Relaxed structures from a DFT study of Fe on W's site in free-standing monolayer 2H-WSe2

They can include metastable forms and reference structures, such as a clean host or a free molecule. Learned potentials proposed many of the starting structures, and made any amorphous part.

A slab (FeSe72W35, charge -2, net moment 6 μB), relaxed in r2SCAN+rVV10:
108
Lattice="19.7951 0 0 -9.8975 17.143 0 0 0 19" pbc="T T F"
Se 3.3 1.901 7.837
Se 6.601 1.903 7.838
Se 9.901 1.902 7.836
Se 13.204 1.899 7.837
Se -1.648 4.817 7.801
Se 1.652 4.782 7.829
Se 4.947 4.763 7.84
Se 8.249 4.76 7.837
Se 11.553 4.758 7.84
Se 14.855 4.758 7.837
Se -3.299 7.631 7.837
Se 0.005 7.633 7.837
Se 3.3 7.626 7.832
Se 6.598 7.619 7.837
Se 9.899 7.618 7.837
Se 13.2 7.617 7.836
Se -4.943 10.476 7.833
Se -1.647 10.479 7.832
Se 1.646 10.478 7.833
Se 4.943 10.472 7.832
Se 8.245 10.477 7.84
Se 11.55 10.475 7.838
Se -6.584 13.321 7.831
Se -3.292 13.329 7.835
Se -0.002 13.33 7.832
Se 3.289 13.322 7.837
Se 6.582 13.321 7.829
Se 9.901 13.333 7.836
Se -8.191 16.158 7.811
Se -4.931 16.184 7.831
Se -1.646 16.185 7.833
Se 1.639 16.184 7.837
Se 4.902 16.161 7.801
Se -0.005 1.931 7.875
Se 16.532 1.884 7.875
Se 8.222 16.181 7.875
W 3.345 0.002 9.5
W 11.552 2.849 9.5
W 1.686 2.9 9.5
W 4.949 2.855 9.5
W 8.253 2.855 9.5
W 14.85 2.855 9.5
W -1.636 2.982 9.5
W -3.291 5.729 9.5
W -0.006 5.732 9.5
W 3.295 5.734 9.5
W 6.6 5.715 9.5
W 9.9 5.713 9.5
W 13.206 5.714 9.5
W -4.948 8.576 9.5
W -1.647 8.583 9.5
W 1.654 8.581 9.5
W 4.945 8.573 9.5
W 8.248 8.57 9.5
W 11.551 8.567 9.5
W -6.584 11.422 9.5
W -3.293 11.425 9.5
W -0.001 11.429 9.5
W 3.293 11.42 9.5
W 6.579 11.422 9.5
W 9.9 11.429 9.5
W 8.23 14.232 9.5
W 11.567 14.245 9.5
W -4.937 14.279 9.5
W -1.644 14.282 9.5
W 1.641 14.277 9.5
W 4.93 14.282 9.5
Fe -9.751 17.059 9.5
W -3.286 17.133 9.5
W -0.004 17.14 9.5
W 3.291 17.128 9.5
W 6.497 17.068 9.5
Se -0.005 1.932 11.126
Se 16.532 1.884 11.125
Se 8.222 16.182 11.125
Se 3.301 1.902 11.164
Se 6.601 1.903 11.162
Se 9.901 1.902 11.164
Se 13.204 1.898 11.163
Se -1.648 4.817 11.199
Se 1.653 4.782 11.171
Se 4.947 4.763 11.16
Se 8.249 4.76 11.163
Se 11.553 4.758 11.16
Se 14.855 4.758 11.163
Se -3.299 7.631 11.163
Se 0.005 7.633 11.163
Se 3.3 7.626 11.168
Se 6.598 7.619 11.163
Se 9.899 7.618 11.163
Se 13.2 7.617 11.164
Se -4.943 10.476 11.167
Se -1.647 10.479 11.168
Se 1.646 10.478 11.167
Se 4.943 10.472 11.168
Se 8.245 10.477 11.16
Se 11.55 10.475 11.162
Se -6.584 13.321 11.169
Se -3.292 13.329 11.165
Se -0.002 13.33 11.168
Se 3.289 13.322 11.163
Se 6.582 13.321 11.171
Se 9.901 13.333 11.164
Se -8.191 16.158 11.19
Se -4.93 16.184 11.169
Se -1.646 16.185 11.167
Se 1.639 16.184 11.163
Se 4.902 16.161 11.199

A slab (FeSe72W35, charge -2, net moment 4 μB), relaxed in HSE06:
108
Lattice="19.7233 0 0 -9.8616 17.0809 0 0 0 19" pbc="T T F"
Se 3.3 1.905 7.837
Se 6.581 1.897 7.842
Se 9.869 1.895 7.839
Se 13.165 1.89 7.841
Se 0.022 1.962 7.848
Se 8.223 4.743 7.84
Se 11.515 4.739 7.842
Se 14.807 4.734 7.841
Se -1.639 4.788 7.823
Se 1.654 4.779 7.829
Se 4.934 4.752 7.84
Se -3.287 7.603 7.839
Se 0.002 7.609 7.838
Se 3.288 7.603 7.835
Se 6.575 7.591 7.84
Se 9.866 7.588 7.84
Se 13.155 7.587 7.839
Se -4.931 10.442 7.837
Se -1.647 10.445 7.836
Se 1.637 10.442 7.837
Se 4.921 10.432 7.835
Se 8.213 10.432 7.841
Se 11.509 10.433 7.842
Se -6.576 13.285 7.833
Se -3.292 13.288 7.841
Se -0.008 13.284 7.836
Se 3.273 13.274 7.838
Se 6.55 13.259 7.829
Se 9.861 13.271 7.838
Se -4.932 16.133 7.833
Se -1.647 16.13 7.837
Se 1.634 16.125 7.839
Se 4.896 16.106 7.824
Se 8.173 16.08 7.849
Se 16.485 1.869 7.872
Se -8.232 16.139 7.861
W 3.324 0.022 9.499
Fe 19.672 0.03 9.499
W 8.228 2.845 9.499
W 11.517 2.838 9.499
W 14.809 2.837 9.5
W -1.602 2.93 9.5
W 1.699 2.907 9.5
W 4.939 2.854 9.499
W -3.282 5.709 9.5
W 0.001 5.719 9.5
W 3.289 5.719 9.499
W 6.58 5.695 9.499
W 9.868 5.69 9.499
W 13.162 5.688 9.5
W -4.93 8.546 9.5
W 4.927 8.542 9.5
W 8.219 8.535 9.5
W 11.512 8.532 9.5
W -1.642 8.554 9.5
W 1.646 8.551 9.5
W -6.565 11.389 9.5
W -3.288 11.388 9.5
W -0.006 11.391 9.5
W 3.279 11.38 9.5
W 6.553 11.373 9.5
W 9.859 11.377 9.5
W -4.935 14.236 9.5
W -1.644 14.234 9.499
W 1.633 14.226 9.5
W 4.909 14.22 9.5
W 8.193 14.156 9.5
W 11.504 14.19 9.5
W 6.523 17.002 9.5
W -3.284 17.072 9.499
W -0.004 17.077 9.499
W 3.277 17.069 9.5
Se 16.485 1.87 11.128
Se -8.233 16.14 11.137
Se 3.3 1.905 11.161
Se 6.581 1.897 11.157
Se 9.869 1.895 11.16
Se 13.165 1.89 11.159
Se 0.022 1.962 11.151
Se 8.223 4.742 11.159
Se 11.515 4.739 11.157
Se 14.807 4.735 11.159
Se -1.639 4.789 11.176
Se 1.654 4.779 11.17
Se 4.934 4.752 11.158
Se -3.287 7.604 11.16
Se 0.002 7.609 11.161
Se 3.288 7.603 11.164
Se 6.576 7.591 11.159
Se 9.866 7.588 11.159
Se 13.155 7.587 11.16
Se -4.931 10.442 11.162
Se -1.647 10.445 11.163
Se 1.636 10.442 11.162
Se 4.921 10.431 11.165
Se 8.213 10.431 11.159
Se 11.509 10.433 11.157
Se -6.576 13.285 11.167
Se -3.292 13.288 11.158
Se -0.008 13.284 11.163
Se 3.273 13.274 11.162
Se 6.55 13.259 11.17
Se 9.861 13.27 11.162
Se -4.932 16.133 11.166
Se -1.647 16.13 11.162
Se 1.633 16.125 11.16
Se 4.895 16.106 11.177
Se 8.175 16.081 11.15

A slab (FeSe72W35, charge -2, net moment 6 μB), relaxed in HSE06:
108
Lattice="19.7233 0 0 -9.8616 17.0809 0 0 0 19" pbc="T T F"
Se 3.291 1.896 7.839
Se 6.578 1.896 7.841
Se 9.864 1.896 7.839
Se 13.154 1.893 7.84
Se 4.929 4.748 7.842
Se 8.219 4.744 7.84
Se 11.51 4.742 7.843
Se 14.8 4.743 7.84
Se -1.644 4.803 7.806
Se 1.647 4.766 7.833
Se -3.288 7.605 7.839
Se 0.004 7.607 7.839
Se 3.287 7.6 7.835
Se 6.574 7.592 7.84
Se 9.863 7.591 7.84
Se 13.151 7.591 7.839
Se -4.926 10.438 7.836
Se -1.642 10.443 7.835
Se 1.639 10.441 7.836
Se 4.924 10.434 7.835
Se 8.214 10.438 7.843
Se 11.508 10.436 7.842
Se -6.561 13.272 7.834
Se -3.282 13.282 7.838
Se -0.003 13.282 7.836
Se 3.276 13.274 7.84
Se 6.557 13.272 7.834
Se 9.865 13.282 7.84
Se -8.161 16.098 7.813
Se -4.913 16.126 7.833
Se -1.641 16.127 7.836
Se 1.631 16.126 7.84
Se 4.88 16.103 7.806
Se -0.007 1.935 7.873
Se 16.469 1.879 7.879
Se 8.183 16.119 7.875
W 3.337 0.006 9.499
W 4.933 2.847 9.499
W 8.223 2.846 9.499
W 11.508 2.84 9.5
W 14.793 2.847 9.5
W 1.685 2.89 9.499
W -1.633 2.974 9.5
W -3.281 5.711 9.5
W -0.007 5.714 9.499
W 3.284 5.714 9.499
W 6.576 5.695 9.499
W 9.863 5.693 9.499
W 13.156 5.694 9.5
W -4.931 8.546 9.5
W 4.927 8.543 9.5
W 8.218 8.538 9.5
W 11.508 8.536 9.5
W -1.642 8.553 9.499
W 1.648 8.55 9.499
W -6.56 11.381 9.5
W -3.282 11.385 9.499
W -0.002 11.389 9.5
W 3.28 11.379 9.5
W 6.555 11.379 9.5
W 9.863 11.385 9.5
W -4.921 14.228 9.499
W -1.639 14.231 9.499
W 1.633 14.226 9.5
W 4.909 14.23 9.5
W 8.201 14.177 9.5
W 11.525 14.187 9.5
Fe -9.727 17.005 9.499
W 6.469 17.009 9.5
W -3.274 17.071 9.499
W -0.005 17.078 9.5
W 3.275 17.067 9.5
Se -0.006 1.935 11.126
Se 16.469 1.879 11.121
Se 8.184 16.119 11.125
Se 3.292 1.896 11.159
Se 6.578 1.896 11.157
Se 9.863 1.896 11.16
Se 13.154 1.893 11.16
Se 4.929 4.748 11.156
Se 8.219 4.744 11.159
Se 11.509 4.742 11.156
Se 14.8 4.743 11.159
Se -1.644 4.803 11.194
Se 1.647 4.765 11.165
Se -3.288 7.605 11.16
Se 0.004 7.607 11.16
Se 3.287 7.599 11.164
Se 6.574 7.591 11.159
Se 9.863 7.591 11.159
Se 13.151 7.591 11.16
Se -4.925 10.438 11.163
Se -1.642 10.443 11.164
Se 1.639 10.441 11.163
Se 4.923 10.434 11.165
Se 8.214 10.437 11.157
Se 11.508 10.436 11.158
Se -6.56 13.272 11.165
Se -3.282 13.282 11.16
Se -0.003 13.282 11.164
Se 3.275 13.274 11.16
Se 6.558 13.271 11.167
Se 9.865 13.282 11.16
Se -8.161 16.099 11.185
Se -4.913 16.126 11.165
Se -1.641 16.127 11.163
Se 1.631 16.126 11.16
Se 4.88 16.103 11.194

A slab (FeSe72W35, charge -2, net moment 4 μB), relaxed in HSE06:
108
Lattice="19.7233 0 0 -9.8616 17.0809 0 0 0 19" pbc="T T F"
Se 3.3 1.905 7.839
Se 6.582 1.896 7.843
Se 9.87 1.894 7.84
Se 13.166 1.889 7.841
Se 0.024 1.961 7.85
Se 8.225 4.742 7.841
Se 11.517 4.738 7.843
Se 14.809 4.734 7.841
Se -1.637 4.787 7.824
Se 1.656 4.779 7.83
Se 4.936 4.751 7.841
Se -3.285 7.602 7.839
Se 0.004 7.609 7.838
Se 3.29 7.603 7.835
Se 6.577 7.59 7.84
Se 9.868 7.587 7.84
Se 13.157 7.586 7.84
Se -4.929 10.441 7.837
Se -1.645 10.444 7.837
Se 1.638 10.441 7.837
Se 4.922 10.43 7.835
Se 8.215 10.43 7.841
Se 11.51 10.433 7.843
Se -6.573 13.284 7.833
Se -3.29 13.287 7.841
Se -0.006 13.283 7.836
Se 3.274 13.273 7.838
Se 6.551 13.257 7.829
Se 9.862 13.271 7.839
Se -4.929 16.132 7.833
Se -1.645 16.129 7.838
Se 1.635 16.125 7.839
Se 4.898 16.105 7.824
Se 8.175 16.08 7.85
Se 16.486 1.869 7.872
Se -8.226 16.137 7.862
W 3.327 0.02 9.5
Fe 19.678 0.026 9.5
W 8.229 2.844 9.5
W 11.518 2.837 9.5
W 14.811 2.836 9.5
W -1.6 2.929 9.5
W 1.698 2.907 9.5
W 4.939 2.853 9.5
W -3.28 5.708 9.5
W 0.004 5.719 9.5
W 3.292 5.719 9.5
W 6.582 5.695 9.5
W 9.87 5.689 9.5
W 13.163 5.688 9.5
W -4.928 8.545 9.5
W 4.929 8.541 9.5
W 8.221 8.534 9.5
W 11.513 8.532 9.5
W -1.641 8.553 9.5
W 1.647 8.551 9.5
W -6.563 11.388 9.5
W -3.286 11.387 9.5
W -0.004 11.39 9.5
W 3.28 11.379 9.5
W 6.555 11.371 9.5
W 9.861 11.377 9.5
W -4.933 14.235 9.5
W -1.642 14.233 9.5
W 1.634 14.225 9.5
W 4.911 14.218 9.5
W 8.193 14.156 9.5
W 11.508 14.19 9.5
W 6.525 17.002 9.5
W -3.282 17.07 9.5
W -0.002 17.076 9.5
W 3.278 17.068 9.5
Se 16.486 1.869 11.128
Se -8.226 16.136 11.139
Se 3.3 1.905 11.161
Se 6.582 1.896 11.157
Se 9.87 1.894 11.16
Se 13.166 1.889 11.159
Se 0.024 1.961 11.151
Se 8.225 4.742 11.16
Se 11.517 4.738 11.157
Se 14.809 4.734 11.159
Se -1.637 4.787 11.176
Se 1.656 4.779 11.171
Se 4.936 4.751 11.159
Se -3.285 7.602 11.161
Se 0.004 7.609 11.162
Se 3.29 7.603 11.165
Se 6.577 7.59 11.16
Se 9.868 7.587 11.16
Se 13.157 7.586 11.16
Se -4.929 10.441 11.162
Se -1.645 10.444 11.163
Se 1.638 10.441 11.163
Se 4.922 10.431 11.165
Se 8.215 10.43 11.159
Se 11.51 10.433 11.157
Se -6.573 13.284 11.167
Se -3.29 13.287 11.158
Se -0.006 13.283 11.163
Se 3.274 13.273 11.162
Se 6.551 13.257 11.171
Se 9.862 13.271 11.161
Se -4.929 16.132 11.167
Se -1.645 16.129 11.162
Se 1.635 16.125 11.16
Se 4.897 16.105 11.176
Se 8.175 16.08 11.151

A slab (FeSe72W35, charge +2), relaxed in HSE06:
108
Lattice="19.7233 0 0 -9.8616 17.0809 0 0 0 19" pbc="T T F"
Se 3.28 1.893 7.833
Se 6.574 1.898 7.836
Se 9.862 1.899 7.834
Se 13.15 1.898 7.836
Se 16.443 1.893 7.833
Se 4.932 4.742 7.836
Se 8.219 4.743 7.836
Se 11.505 4.743 7.836
Se 14.792 4.742 7.837
Se -1.639 4.753 7.827
Se 1.64 4.753 7.827
Se -3.289 7.588 7.838
Se 0 7.593 7.837
Se 3.29 7.588 7.838
Se 6.577 7.589 7.834
Se 9.862 7.589 7.836
Se 13.147 7.589 7.834
Se -4.933 10.435 7.838
Se -1.644 10.436 7.836
Se 1.644 10.436 7.836
Se 4.933 10.435 7.838
Se 8.219 10.436 7.836
Se 11.504 10.437 7.837
Se -6.564 13.282 7.828
Se -3.284 13.282 7.837
Se 0 13.284 7.836
Se 3.284 13.282 7.837
Se 6.565 13.282 7.828
Se 9.862 13.291 7.833
Se -4.924 16.122 7.827
Se -1.644 16.133 7.838
Se 1.644 16.133 7.838
Se 4.925 16.122 7.828
Se 0 1.824 7.923
Se -8.281 16.167 7.923
Se 8.28 16.166 7.922
W 6.568 0.001 9.5
W 9.862 0.004 9.5
W 13.156 0.001 9.5
W 4.925 2.842 9.5
W 8.218 2.845 9.5
W 11.506 2.845 9.5
W 14.799 2.841 9.5
W -1.651 2.868 9.5
W 1.651 2.869 9.5
W 0 5.69 9.5
W 3.286 5.685 9.5
W 6.574 5.692 9.5
W 9.862 5.692 9.5
W 13.15 5.692 9.5
W 16.438 5.685 9.5
W -1.645 8.538 9.5
W 1.646 8.538 9.5
W 4.936 8.536 9.5
W 8.218 8.539 9.5
W 11.506 8.539 9.5
W 14.788 8.536 9.5
W -3.288 11.384 9.5
W 0 11.385 9.5
W 3.289 11.384 9.5
W 6.58 11.39 9.5
W 9.861 11.393 9.5
W 13.144 11.39 9.5
W -8.203 14.214 9.5
W -4.932 14.233 9.5
W -1.643 14.234 9.5
W 1.644 14.234 9.5
W 4.932 14.233 9.5
W 8.203 14.216 9.5
W -6.551 17.075 9.5
W 6.553 17.074 9.5
Fe 9.859 17.079 9.5
Se 0 1.824 11.077
Se -8.281 16.167 11.077
Se 8.28 16.166 11.078
Se 3.28 1.893 11.167
Se 6.574 1.898 11.163
Se 9.862 1.899 11.165
Se 13.15 1.898 11.163
Se 16.442 1.893 11.167
Se 4.932 4.742 11.163
Se 8.219 4.743 11.163
Se 11.505 4.743 11.163
Se 14.792 4.742 11.163
Se -1.639 4.753 11.173
Se 1.64 4.753 11.173
Se -3.289 7.588 11.162
Se 0 7.593 11.162
Se 3.29 7.588 11.162
Se 6.577 7.589 11.165
Se 9.862 7.589 11.163
Se 13.147 7.589 11.165
Se -4.933 10.435 11.162
Se -1.644 10.436 11.164
Se 1.644 10.436 11.164
Se 4.933 10.435 11.162
Se 8.219 10.436 11.163
Se 11.504 10.437 11.163
Se -6.564 13.282 11.172
Se -3.284 13.282 11.163
Se 0 13.284 11.163
Se 3.284 13.282 11.163
Se 6.565 13.282 11.172
Se 9.862 13.29 11.167
Se -4.924 16.122 11.172
Se -1.644 16.133 11.162
Se 1.644 16.133 11.162
Se 4.925 16.122 11.172

A slab (FeSe72W35, charge +1, net moment 1 μB), relaxed in HSE06:
108
Lattice="19.7233 0 0 -9.8616 17.0809 0 0 0 19" pbc="T T F"
Se 3.278 1.898 7.842
Se 6.572 1.895 7.838
Se 9.862 1.895 7.835
Se 13.152 1.895 7.838
Se 16.445 1.898 7.842
Se 4.931 4.744 7.837
Se 8.218 4.739 7.837
Se 11.506 4.739 7.838
Se 14.793 4.744 7.837
Se -1.642 4.781 7.821
Se 1.643 4.781 7.821
Se -3.29 7.598 7.837
Se 0 7.608 7.837
Se 3.29 7.599 7.837
Se 6.574 7.584 7.835
Se 9.862 7.581 7.836
Se 13.15 7.584 7.835
Se -4.931 10.435 7.837
Se -1.644 10.444 7.836
Se 1.645 10.444 7.836
Se 4.932 10.435 7.837
Se 8.214 10.421 7.838
Se 11.51 10.421 7.838
Se 9.862 13.247 7.829
Se -6.563 13.273 7.819
Se -3.287 13.284 7.84
Se 0 13.288 7.836
Se 3.288 13.284 7.841
Se 6.563 13.273 7.82
Se -4.931 16.12 7.823
Se -1.646 16.133 7.839
Se 1.647 16.133 7.839
Se 4.932 16.121 7.824
Se 0 1.918 7.891
Se -8.283 16.142 7.929
Se 8.284 16.142 7.93
W 9.862 0.002 9.5
Fe 0.001 0.112 9.5
W 4.928 2.847 9.499
W 8.218 2.841 9.499
W 11.506 2.841 9.5
W 14.796 2.847 9.5
W -1.657 2.912 9.5
W 1.658 2.913 9.499
W -3.287 5.7 9.5
W 0 5.709 9.5
W 3.287 5.7 9.499
W 6.573 5.69 9.499
W 9.862 5.686 9.5
W 13.151 5.689 9.5
W -1.646 8.549 9.5
W 1.647 8.549 9.5
W 4.935 8.539 9.5
W 8.217 8.527 9.5
W 11.507 8.527 9.5
W 14.789 8.539 9.5
W -6.573 11.384 9.5
W -3.289 11.385 9.5
W 0 11.392 9.5
W 3.29 11.385 9.5
W 6.573 11.384 9.5
W 9.862 11.363 9.5
W -4.939 14.234 9.5
W -1.642 14.235 9.5
W 1.643 14.235 9.5
W 4.939 14.234 9.5
W 8.211 14.154 9.5
W 11.513 14.154 9.5
W -6.544 17.069 9.499
W -3.298 17.078 9.499
W 3.299 17.078 9.5
W 6.545 17.07 9.5
Se 0 1.918 11.108
Se -8.283 16.142 11.071
Se 8.284 16.142 11.07
Se 3.278 1.898 11.157
Se 6.572 1.895 11.161
Se 9.862 1.895 11.164
Se 13.152 1.896 11.162
Se 16.446 1.898 11.158
Se 4.931 4.744 11.162
Se 8.218 4.739 11.162
Se 11.506 4.739 11.162
Se 14.793 4.745 11.163
Se -1.642 4.781 11.178
Se 1.643 4.781 11.178
Se -3.289 7.599 11.162
Se 0 7.608 11.162
Se 3.29 7.599 11.162
Se 6.574 7.584 11.164
Se 9.862 7.581 11.163
Se 13.15 7.584 11.164
Se -4.931 10.435 11.163
Se -1.644 10.444 11.163
Se 1.644 10.444 11.163
Se 4.932 10.435 11.163
Se 8.214 10.42 11.162
Se 11.51 10.42 11.162
Se 9.862 13.247 11.171
Se -6.562 13.273 11.18
Se -3.287 13.284 11.159
Se 0 13.288 11.164
Se 3.288 13.284 11.159
Se 6.563 13.273 11.181
Se -4.931 16.121 11.176
Se -1.646 16.133 11.16
Se 1.647 16.133 11.161
Se 4.932 16.121 11.177

A slab (FeSe72W35, charge +2), relaxed in rev-vdW-DF2:
108
Lattice="19.8263 0 0 -9.9132 17.1701 0 0 0 19" pbc="T T F"
Se 3.305 1.907 7.81
Se 6.611 1.91 7.817
Se 9.913 1.911 7.814
Se 13.216 1.911 7.815
Se 16.522 1.909 7.808
Se -1.647 4.775 7.807
Se 1.648 4.774 7.808
Se 4.96 4.769 7.817
Se 8.262 4.77 7.817
Se 11.565 4.77 7.816
Se 14.867 4.771 7.816
Se -3.307 7.629 7.819
Se 0 7.632 7.818
Se 3.307 7.627 7.82
Se 6.612 7.629 7.815
Se 9.913 7.63 7.816
Se 13.215 7.63 7.814
Se -4.961 10.493 7.819
Se -1.653 10.492 7.817
Se 1.654 10.491 7.817
Se 4.961 10.492 7.819
Se 8.263 10.49 7.816
Se 11.564 10.491 7.817
Se -6.601 13.356 7.807
Se -3.303 13.355 7.819
Se 0 13.356 7.817
Se 3.303 13.354 7.817
Se 6.602 13.356 7.806
Se 9.914 13.355 7.809
Se -4.953 16.21 7.808
Se -1.653 16.22 7.819
Se 1.654 16.22 7.818
Se 4.954 16.21 7.805
Se 0.001 1.835 7.905
Se -8.321 16.251 7.905
Se 8.323 16.252 7.904
Fe 0.001 -0.001 9.5
W 3.33 0.006 9.501
W 6.601 0.004 9.501
W 9.914 0.008 9.5
W 13.226 0.005 9.499
W 16.498 0.007 9.498
W 1.67 2.878 9.5
W 4.954 2.86 9.501
W 8.263 2.862 9.501
W 11.564 2.862 9.499
W 14.872 2.861 9.499
W 18.157 2.879 9.499
W 0 5.718 9.5
W 3.304 5.712 9.501
W 6.61 5.724 9.501
W 9.913 5.724 9.5
W 13.217 5.725 9.5
W 16.523 5.714 9.499
W -1.654 8.583 9.5
W 1.654 8.582 9.5
W 4.963 8.581 9.5
W 8.261 8.584 9.5
W 11.566 8.584 9.5
W 14.863 8.582 9.5
W -3.307 11.446 9.5
W 0 11.447 9.5
W 3.308 11.446 9.5
W 6.618 11.453 9.499
W 9.913 11.452 9.5
W 13.209 11.453 9.5
W -4.961 14.312 9.501
W -1.652 14.311 9.5
W 1.653 14.311 9.499
W 4.961 14.312 9.499
W 8.255 14.285 9.499
W 11.572 14.284 9.5
Se 0 1.835 11.095
Se -8.321 16.25 11.096
Se 8.322 16.252 11.095
Se 3.305 1.907 11.191
Se 6.611 1.91 11.184
Se 9.914 1.911 11.186
Se 13.216 1.91 11.183
Se 16.521 1.908 11.189
Se -1.648 4.774 11.192
Se 1.647 4.773 11.193
Se 4.96 4.769 11.185
Se 8.263 4.77 11.184
Se 11.565 4.77 11.183
Se 14.867 4.77 11.183
Se -3.307 7.628 11.181
Se 0 7.632 11.182
Se 3.307 7.627 11.181
Se 6.612 7.63 11.186
Se 9.914 7.63 11.184
Se 13.215 7.63 11.186
Se -4.961 10.493 11.181
Se -1.653 10.492 11.183
Se 1.654 10.492 11.183
Se 4.961 10.493 11.181
Se 8.262 10.491 11.183
Se 11.564 10.491 11.184
Se -6.602 13.356 11.193
Se -3.303 13.354 11.182
Se 0.001 13.356 11.183
Se 3.304 13.354 11.181
Se 6.602 13.357 11.192
Se 9.913 13.356 11.191
Se -4.953 16.21 11.195
Se -1.652 16.22 11.182
Se 1.655 16.22 11.181
Se 4.955 16.211 11.192

A slab (FeSe72W35, charge +1, net moment 1 μB), relaxed in rev-vdW-DF2:
108
Lattice="19.8263 0 0 -9.9132 17.1701 0 0 0 19" pbc="T T F"
Se 3.291 1.907 7.814
Se 6.601 1.908 7.82
Se 9.914 1.908 7.817
Se 13.225 1.908 7.821
Se 16.535 1.907 7.816
Se -1.649 4.792 7.809
Se 1.649 4.792 7.809
Se 4.954 4.77 7.817
Se 8.26 4.765 7.818
Se 11.567 4.765 7.819
Se 14.873 4.769 7.818
Se -3.306 7.637 7.819
Se 0 7.645 7.818
Se 3.306 7.637 7.819
Se 6.607 7.625 7.816
Se 9.913 7.622 7.817
Se 13.219 7.625 7.817
Se -4.961 10.494 7.818
Se -1.654 10.501 7.818
Se 1.654 10.501 7.819
Se 4.961 10.495 7.819
Se 8.257 10.478 7.819
Se 11.569 10.478 7.818
Se 9.912 13.315 7.801
Se -6.61 13.354 7.799
Se -3.311 13.36 7.823
Se 0 13.362 7.818
Se 3.311 13.36 7.824
Se 6.609 13.354 7.8
Se -4.978 16.212 7.809
Se -1.66 16.222 7.821
Se 1.661 16.222 7.822
Se 4.978 16.213 7.812
Se 0 1.888 7.882
Se -8.37 16.246 7.922
Se 8.369 16.246 7.923
W 3.304 0.006 9.499
W 6.588 0 9.5
W 9.913 0.006 9.501
W 13.239 0 9.502
W 16.523 0.006 9.502
Fe 0 0.125 9.5
W -1.656 2.897 9.501
W 1.655 2.897 9.5
W 4.945 2.863 9.499
W 8.26 2.858 9.5
W 11.567 2.858 9.501
W 14.882 2.863 9.502
W -3.304 5.726 9.501
W 0 5.736 9.501
W 3.304 5.726 9.5
W 6.606 5.719 9.5
W 9.913 5.718 9.5
W 13.221 5.719 9.501
W -1.654 8.593 9.501
W 1.654 8.593 9.501
W 4.96 8.585 9.5
W 8.259 8.573 9.5
W 11.567 8.573 9.5
W 14.866 8.585 9.501
W -3.31 11.449 9.5
W 3.31 11.449 9.501
W 9.913 11.426 9.5
W -6.612 11.454 9.5
W 0 11.455 9.501
W 6.612 11.453 9.5
W 8.274 14.233 9.501
W 11.552 14.233 9.499
W -4.977 14.313 9.499
W -1.654 14.314 9.5
W 1.654 14.314 9.501
W 4.976 14.313 9.501
Se 0 1.887 11.119
Se -8.369 16.246 11.076
Se 8.37 16.246 11.078
Se 3.292 1.907 11.184
Se 6.601 1.908 11.179
Se 9.913 1.908 11.184
Se 13.225 1.908 11.181
Se 16.535 1.907 11.187
Se -1.649 4.792 11.193
Se 1.649 4.792 11.192
Se 4.954 4.77 11.183
Se 8.259 4.765 11.182
Se 11.566 4.766 11.182
Se 14.873 4.77 11.184
Se -3.306 7.637 11.182
Se 0 7.645 11.183
Se 3.306 7.637 11.182
Se 6.607 7.625 11.184
Se 9.913 7.623 11.183
Se 13.219 7.626 11.184
Se -4.961 10.495 11.182
Se -1.654 10.501 11.182
Se 1.654 10.501 11.182
Se 4.961 10.494 11.182
Se 8.257 10.478 11.182
Se 11.57 10.478 11.181
Se 9.913 13.315 11.199
Se -6.61 13.355 11.2
Se -3.311 13.36 11.177
Se 0 13.362 11.183
Se 3.311 13.36 11.178
Se 6.61 13.354 11.201
Se -4.978 16.212 11.189
Se -1.661 16.222 11.179
Se 1.66 16.222 11.18
Se 4.978 16.213 11.191
